Relaxed structures from a DFT study of gaseous ZrCl(OH); name: chloro(hydroxo)zirconium

They can include metastable forms and fragments. An ion may have rearranged or come apart. Learned potentials proposed many of the starting structures.

The neutral form of ZrCl(OH) (1 Cl, 1 H, 1 O and 1 Zr atoms, triplet), relaxed in ωB97X-D3(BJ):
4
pbc="F F F"
Zr -0.215 0.777 0.105
Cl -2.398 1.322 -0.668
O 1.086 -0.627 0.296
H 1.527 -1.473 0.266

The cation of ZrCl(OH) (1 Cl, 1 H, 1 O and 1 Zr atoms, charge +1, doublet), relaxed in ωB97X-D3(BJ):
4
pbc="F F F"
Zr -0.025 1.069 0.254
Cl -2.088 0.881 -0.667
O 0.911 -0.519 0.259
H 1.202 -1.431 0.154

The anion of ZrCl(OH) (1 Cl, 1 H, 1 O and 1 Zr atoms, charge -1, doublet), relaxed in ωB97X-D3(BJ):
4
pbc="F F F"
Zr -0.48 0.336 -0.151
Cl -2.5 1.64 -0.636
O 1.111 -0.726 0.278
H 1.869 -1.251 0.508
